Relaxed structures from a DFT study of the etch step (*O)3TiF + HF(g) + H2O(g) → (*O)2TiF2···*OH + H2O(g) (HF adding across the Ti-O back bond, with H2O as the proton's relay; Ti in place of the reacting Si atom) on α-cristobalite SiO2(101) with 4.9 single silanols per nm²

They can include metastable forms, forms that only their symmetry keeps from distorting, and reference structures, such as a clean host or a free molecule. Many lattices were held, and may come from another functional. Learned potentials proposed many of the starting structures, and made any amorphous part.

A slab (2 F, 16 H, 63 O, 31 Si and 1 Ti atoms), relaxed in r2SCAN+rVV10 with the first 40 atoms held:
113
Lattice="12.8567 0 0 -2.0524 12.6918 0 0 0 25" pbc="T T F"
H 7.08 2.814 6
H 3.353 5.987 6
H -0.375 9.16 6
H 8.755 12.333 6
H 1.73 0.184 6.474
H 10.859 3.357 6.474
H 7.132 6.53 6.474
H 3.405 9.703 6.474
O 5.86 1.102 7.332
O 2.133 4.275 7.332
O 11.262 7.448 7.332
O 7.535 10.621 7.332
Si 6.589 2.542 7.355
Si 2.862 5.715 7.355
Si -0.866 8.888 7.355
Si 8.264 12.061 7.355
Si 2.254 0.295 7.843
O 9.267 0.518 7.774
Si 11.383 3.467 7.843
O 5.539 3.691 7.774
Si 7.656 6.64 7.843
O 1.812 6.864 7.774
Si 3.929 9.813 7.843
O 10.941 10.037 7.774
O 0 2.816 7.898
O 9.129 5.989 7.898
O 5.402 9.162 7.898
O 1.675 12.335 7.898
Si 5.232 0.017 8.345
O 2.383 1.84 8.29
Si 1.505 3.19 8.345
O 11.512 5.013 8.29
Si 10.634 6.363 8.345
O 7.785 8.186 8.29
Si 6.907 9.536 8.345
O 4.058 11.358 8.29
O 7.806 2.577 8.414
O 4.078 5.75 8.414
O 0.351 8.923 8.414
O 9.481 12.096 8.414
Si 9.107 1.721 8.839
Si 1.647 8.063 8.85
Si 10.777 11.237 8.848
O 10.409 2.674 8.868
Si 5.377 4.893 8.855
O 6.681 5.846 8.864
O 2.953 9.018 8.867
O -0.773 12.189 8.865
O 1.556 3.869 9.805
O 10.666 7.019 9.817
O 6.937 10.148 9.841
O 5.266 0.612 9.855
O 8.938 1.129 10.342
O 1.413 7.474 10.333
O 10.529 10.671 10.336
O 5.193 4.311 10.351
O 0.188 2.159 11.201
O 1.723 11.642 11.24
Si 4.526 0.382 11.27
Si 0.909 3.608 11.251
O 9.165 5.437 11.251
Si 10.015 6.814 11.276
O 5.515 8.486 11.304
Si 6.324 9.891 11.311
O 3.503 1.609 11.529
O -0.156 4.766 11.597
O 9.046 8.048 11.628
O 5.354 11.129 11.709
Si 9.544 1.458 11.791
Si 11.088 10.86 11.842
Si 5.695 4.481 11.884
Si 1.94 7.646 11.853
O 3.416 7.017 11.987
O -0.33 10.151 11.962
O 10.975 0.788 12.072
O 9.647 3.025 12.112
O 7.181 3.87 12.074
O -1.559 12.424 12.202
Si 12.538 1.117 12.335
Si 8.705 4.332 12.34
O 5.783 6.036 12.31
O 2.057 9.207 12.259
Si 1.181 10.562 12.333
O 2.073 3.657 12.375
O 11.188 6.772 12.384
Si 4.935 7.409 12.381
O 7.471 9.92 12.446
O 5.573 0.413 12.528
Si 3.348 2.718 12.71
O 4.673 3.638 12.818
Si -0.37 5.889 12.752
O 0.925 6.856 12.833
Si 8.83 9.125 12.825
O 8.48 0.759 12.859
O 10.061 10.169 12.87
Ti 4.823 12.05 13.162
H 8.676 0.925 13.796
O -0.118 1.784 13.805
O 1.24 11.233 13.816
O 8.852 4.872 13.856
O 5.101 7.988 13.885
F 3.928 10.642 13.913
O 2.955 1.979 14.11
H 4.668 8.831 14.083
H 0.788 1.758 14.153
H 9.735 5.098 14.177
O -0.727 5.175 14.167
H 3.342 1.113 14.282
H -0.356 4.302 14.339
O 8.728 8.448 14.284
H 2.022 10.974 14.319
H 7.922 7.969 14.502
F 5.422 12.485 14.821
